Relaxed structures from a DFT study of NH3 adsorbed on Si(111), with one CH3 on each top Si atom

They can include metastable forms and reference structures, such as a clean host or a free molecule. Learned potentials proposed many of the starting structures, and made any amorphous part.

A slab (C9H39NSi54), relaxed in r2SCAN+rVV10 with the first 27 atoms held:
103
Lattice="11.531 0 0 -5.7655 9.9862 0 0 0 28" pbc="T T F"
H 1.919 1.111 5
H 5.762 1.111 5
H 9.606 1.111 5
H -0.003 4.44 5
H 3.841 4.44 5
H 7.684 4.44 5
H -1.925 7.769 5
H 1.919 7.769 5
H 5.762 7.769 5
Si 1.922 1.11 6.495
Si 5.766 1.11 6.495
Si 9.609 1.11 6.495
Si 0 4.438 6.495
Si 3.844 4.438 6.495
Si 7.687 4.438 6.495
Si -1.922 7.767 6.495
Si 1.922 7.767 6.495
Si 5.766 7.767 6.495
Si 0 0 7.28
Si 3.844 0 7.28
Si 7.687 0 7.28
Si -1.922 3.329 7.28
Si 1.922 3.329 7.28
Si 5.766 3.329 7.28
Si -3.844 6.657 7.28
Si 0 6.657 7.28
Si 3.844 6.657 7.28
Si 0 0.001 9.629
Si 3.843 0 9.629
Si 7.687 0 9.629
Si -1.922 3.329 9.629
Si 1.921 3.329 9.629
Si 5.765 3.328 9.629
Si -3.844 6.658 9.628
Si 0 6.658 9.629
Si 3.844 6.658 9.629
Si 0 2.219 10.416
Si 3.843 2.218 10.415
Si 7.688 2.219 10.414
Si -1.922 5.548 10.413
Si 1.922 5.548 10.413
Si 5.767 5.548 10.412
Si -3.844 8.877 10.415
Si 0 8.877 10.414
Si 3.844 8.877 10.414
Si 0.002 2.217 12.766
Si 3.842 2.217 12.764
Si 7.687 2.218 12.764
Si -1.92 5.548 12.763
Si 1.922 5.547 12.762
Si 5.768 5.549 12.761
Si -3.843 8.88 12.765
Si -0.001 8.877 12.765
Si 3.844 8.876 12.765
Si 3.848 4.438 13.546
Si 1.923 1.11 13.565
Si 5.765 1.11 13.555
Si 9.61 1.109 13.556
Si 0.001 4.436 13.554
Si 7.689 4.438 13.552
Si -1.922 7.766 13.554
Si 1.922 7.766 13.553
Si 5.767 7.767 13.554
C 1.914 1.095 15.467
C 5.764 1.113 15.462
C 9.609 1.109 15.463
C 0.003 4.445 15.461
C 3.842 4.433 15.451
C 7.691 4.44 15.459
C -1.921 7.767 15.461
C 1.921 7.767 15.461
C 5.764 7.76 15.46
H 0.902 0.949 15.848
H 6.182 2.044 15.849
H 4.47 3.629 15.84
H 8.299 3.622 15.849
H 2.832 4.276 15.831
H 0.406 5.388 15.836
H 4.216 5.38 15.846
H 8.097 5.376 15.848
H 6.367 6.937 15.848
H 4.75 7.647 15.847
H 0.907 7.659 15.849
H -1.513 8.702 15.85
H 2.534 0.283 15.851
H 6.362 0.289 15.855
H 10.207 0.284 15.853
H 4.75 1.012 15.853
H 8.595 1.004 15.852
H 2.286 2.029 15.892
H 10.027 2.038 15.854
H 0.612 3.633 15.862
H -1.01 4.332 15.851
H 6.679 4.324 15.85
H -1.316 6.947 15.85
H 2.522 6.943 15.851
H -2.934 7.654 15.851
H 2.333 8.699 15.851
H 6.173 8.692 15.855
H 1.384 4.42 18.143
H 2.964 4.061 18.249
N 2.034 3.674 18.367
H 1.922 3.482 19.355

A slab (C9H39NSi54), relaxed in r2SCAN+rVV10 with the first 27 atoms held:
103
Lattice="11.531 0 0 -5.7655 9.9862 0 0 0 28" pbc="T T F"
H 1.919 1.111 5
H 5.762 1.111 5
H 9.606 1.111 5
H -0.003 4.44 5
H 3.841 4.44 5
H 7.684 4.44 5
H -1.925 7.769 5
H 1.919 7.769 5
H 5.762 7.769 5
Si 1.922 1.11 6.495
Si 5.766 1.11 6.495
Si 9.609 1.11 6.495
Si 0 4.438 6.495
Si 3.844 4.438 6.495
Si 7.687 4.438 6.495
Si -1.922 7.767 6.495
Si 1.922 7.767 6.495
Si 5.766 7.767 6.495
Si 0 0 7.28
Si 3.844 0 7.28
Si 7.687 0 7.28
Si -1.922 3.329 7.28
Si 1.922 3.329 7.28
Si 5.766 3.329 7.28
Si -3.844 6.657 7.28
Si 0 6.657 7.28
Si 3.844 6.657 7.28
Si 0 0 9.629
Si 3.843 -0.001 9.629
Si 7.686 -0.001 9.629
Si -1.922 3.329 9.628
Si 1.921 3.329 9.629
Si 5.765 3.329 9.629
Si -3.845 6.658 9.629
Si -0.001 6.657 9.629
Si 3.843 6.657 9.629
Si 0 2.219 10.413
Si 3.844 2.219 10.413
Si 7.688 2.219 10.412
Si -1.923 5.548 10.414
Si 1.922 5.548 10.414
Si 5.765 5.548 10.415
Si -3.844 8.876 10.416
Si -0.001 8.875 10.415
Si 3.844 8.876 10.415
Si 0.001 2.218 12.762
Si 3.843 2.216 12.762
Si 7.689 2.219 12.761
Si 1.921 5.547 12.765
Si 5.765 5.547 12.765
Si -1.922 5.55 12.764
Si -3.843 8.874 12.766
Si -0.002 8.874 12.765
Si 3.843 8.874 12.765
Si 5.768 1.108 13.549
Si 1.922 1.107 13.555
Si 9.611 1.108 13.553
Si -0.002 4.437 13.553
Si 3.843 4.435 13.553
Si 7.689 4.437 13.553
Si -1.922 7.766 13.564
Si 1.921 7.766 13.555
Si 5.766 7.766 13.556
C 1.928 1.121 15.459
C 5.766 1.1 15.453
C 9.615 1.11 15.46
C -0.002 4.438 15.46
C 3.84 4.434 15.461
C 7.686 4.428 15.46
C -1.935 7.746 15.466
C 1.919 7.768 15.463
C 5.764 7.764 15.463
H 6.412 0.307 15.835
H 10.224 0.293 15.848
H 4.762 0.92 15.839
H 10.022 2.046 15.847
H 2.325 2.068 15.83
H 6.126 2.051 15.85
H 8.287 3.603 15.846
H -1.015 4.325 15.849
H 2.825 4.328 15.848
H 6.671 4.313 15.845
H 0.405 5.373 15.849
H -1.308 6.94 15.85
H -2.948 7.587 15.842
H 2.543 0.317 15.867
H 0.916 1.004 15.852
H 8.604 0.994 15.852
H 0.603 3.618 15.85
H 4.439 3.608 15.85
H 4.255 5.364 15.854
H 8.094 5.358 15.857
H 2.511 6.94 15.855
H 6.359 6.936 15.853
H 0.903 7.672 15.851
H 4.749 7.662 15.852
H -1.577 8.683 15.896
H 2.341 8.697 15.851
H 6.185 8.691 15.856
H 3.59 1.187 18.113
N 3.957 0.268 18.334
H 4.949 0.388 18.5
H 3.544 0 19.221

A slab (C9H39NSi54), relaxed in r2SCAN+rVV10 with the first 27 atoms held:
103
Lattice="11.531 0 0 -5.7655 9.9862 0 0 0 28" pbc="T T F"
H 1.919 1.111 5
H 5.762 1.111 5
H 9.606 1.111 5
H -0.003 4.44 5
H 3.841 4.44 5
H 7.684 4.44 5
H -1.925 7.769 5
H 1.919 7.769 5
H 5.762 7.769 5
Si 1.922 1.11 6.495
Si 5.766 1.11 6.495
Si 9.609 1.11 6.495
Si 0 4.438 6.495
Si 3.844 4.438 6.495
Si 7.687 4.438 6.495
Si -1.922 7.767 6.495
Si 1.922 7.767 6.495
Si 5.766 7.767 6.495
Si 0 0 7.28
Si 3.844 0 7.28
Si 7.687 0 7.28
Si -1.922 3.329 7.28
Si 1.922 3.329 7.28
Si 5.766 3.329 7.28
Si -3.844 6.657 7.28
Si 0 6.657 7.28
Si 3.844 6.657 7.28
Si -0.001 0.001 9.629
Si 3.843 0.001 9.629
Si 7.687 0.001 9.629
Si -1.922 3.329 9.629
Si 1.922 3.329 9.629
Si 5.764 3.329 9.629
Si -3.845 6.659 9.628
Si 0 6.658 9.629
Si 3.844 6.658 9.629
Si 0 2.219 10.415
Si 3.843 2.219 10.417
Si 7.687 2.219 10.415
Si -1.922 5.549 10.412
Si 1.923 5.548 10.415
Si 5.766 5.548 10.414
Si -3.844 8.877 10.414
Si 0 8.877 10.415
Si 3.844 8.877 10.414
Si 0.001 2.218 12.766
Si 3.842 2.22 12.767
Si 7.686 2.218 12.765
Si -1.923 5.549 12.761
Si 1.923 5.546 12.765
Si 5.764 5.547 12.763
Si -3.844 8.88 12.764
Si -0.001 8.877 12.765
Si 3.843 8.875 12.765
Si -0.002 4.439 13.549
Si 1.923 1.11 13.563
Si 5.765 1.109 13.557
Si 9.61 1.109 13.554
Si 3.845 4.437 13.56
Si 7.688 4.438 13.553
Si -1.923 7.767 13.553
Si 1.922 7.765 13.554
Si 5.767 7.766 13.553
C 1.913 1.098 15.468
C 5.768 1.11 15.464
C 9.61 1.108 15.462
C 0.005 4.448 15.454
C 3.866 4.436 15.462
C 7.698 4.441 15.46
C -1.923 7.769 15.46
C 1.923 7.764 15.462
C 5.767 7.763 15.46
H 0.898 0.955 15.844
H 4.514 3.643 15.841
H 8.304 3.62 15.846
H 0.648 3.659 15.847
H 0.382 5.402 15.83
H 4.24 5.386 15.848
H 8.111 5.375 15.846
H 2.519 6.935 15.849
H 6.369 6.94 15.849
H 4.753 7.65 15.849
H -1.515 8.705 15.848
H 2.53 0.284 15.852
H 6.362 0.281 15.853
H 10.209 0.282 15.85
H 4.754 1.015 15.856
H 8.596 1.002 15.852
H 2.29 2.032 15.888
H 6.191 2.038 15.852
H 10.027 2.039 15.85
H -1.002 4.303 15.85
H 2.874 4.265 15.883
H 6.688 4.33 15.857
H -1.318 6.949 15.851
H -2.936 7.657 15.851
H 0.908 7.66 15.851
H 2.34 8.693 15.853
H 6.177 8.696 15.852
N 1.692 3.519 18.32
H 1.445 4.5 18.251
H 0.818 3.011 18.394
H 2.171 3.402 19.206

A slab (C9H39NSi54), relaxed in r2SCAN+rVV10 with the first 27 atoms held:
103
Lattice="11.531 0 0 -5.7655 9.9862 0 0 0 28" pbc="T T F"
H 1.919 1.111 5
H 5.762 1.111 5
H 9.606 1.111 5
H -0.003 4.44 5
H 3.841 4.44 5
H 7.684 4.44 5
H -1.925 7.769 5
H 1.919 7.769 5
H 5.762 7.769 5
Si 1.922 1.11 6.495
Si 5.766 1.11 6.495
Si 9.609 1.11 6.495
Si 0 4.438 6.495
Si 3.844 4.438 6.495
Si 7.687 4.438 6.495
Si -1.922 7.767 6.495
Si 1.922 7.767 6.495
Si 5.766 7.767 6.495
Si 0 0 7.28
Si 3.844 0 7.28
Si 7.687 0 7.28
Si -1.922 3.329 7.28
Si 1.922 3.329 7.28
Si 5.766 3.329 7.28
Si -3.844 6.657 7.28
Si 0 6.657 7.28
Si 3.844 6.657 7.28
Si 0 0 9.629
Si 3.843 0 9.628
Si 7.686 0.001 9.628
Si -1.923 3.33 9.629
Si 1.921 3.329 9.629
Si 5.765 3.329 9.629
Si -3.844 6.657 9.629
Si -0.001 6.658 9.629
Si 3.843 6.658 9.629
Si -0.001 2.219 10.414
Si 3.843 2.219 10.414
Si 7.687 2.22 10.415
Si -1.922 5.548 10.415
Si 1.921 5.548 10.414
Si 5.765 5.548 10.413
Si -3.843 8.876 10.414
Si 0 8.877 10.415
Si 3.842 8.877 10.412
Si -0.001 2.219 12.763
Si 3.843 2.218 12.764
Si 7.686 2.219 12.766
Si -1.923 5.55 12.766
Si 1.92 5.547 12.764
Si 5.765 5.545 12.763
Si -3.843 8.873 12.763
Si -0.004 8.875 12.764
Si 3.84 8.876 12.761
Si 5.763 7.765 13.546
Si 1.921 1.107 13.552
Si 5.765 1.107 13.556
Si 9.609 1.109 13.554
Si -0.001 4.438 13.555
Si 3.843 4.437 13.554
Si 7.688 4.439 13.557
Si -1.923 7.766 13.564
Si 1.92 7.766 13.554
C 1.921 1.105 15.46
C 5.766 1.111 15.462
C 9.61 1.112 15.461
C 0.004 4.437 15.461
C 3.845 4.439 15.46
C 7.687 4.448 15.463
C -1.908 7.771 15.466
C 1.925 7.768 15.46
C 5.766 7.781 15.452
H 2.51 0.272 15.849
H 0.901 1.009 15.84
H 6.168 2.049 15.849
H 10.017 2.047 15.848
H 0.612 3.617 15.848
H 4.255 5.374 15.848
H 8.09 5.386 15.849
H 2.533 6.949 15.849
H 4.756 7.657 15.846
H 2.332 8.704 15.848
H 6.163 8.729 15.819
H 6.378 0.296 15.853
H 10.215 0.292 15.853
H 4.756 0.988 15.855
H 8.597 0.999 15.852
H 2.341 2.032 15.852
H 4.451 3.62 15.851
H 8.297 3.633 15.857
H -1.007 4.322 15.855
H 2.833 4.327 15.852
H 6.675 4.33 15.853
H 0.411 5.371 15.851
H -1.312 6.942 15.852
H 6.393 6.982 15.852
H -2.911 7.683 15.887
H 0.914 7.653 15.854
H -1.478 8.697 15.853
H -4.325 9.799 18.022
H 6.515 8.345 18.224
N -4.165 8.869 18.391
H -4.077 8.968 19.396
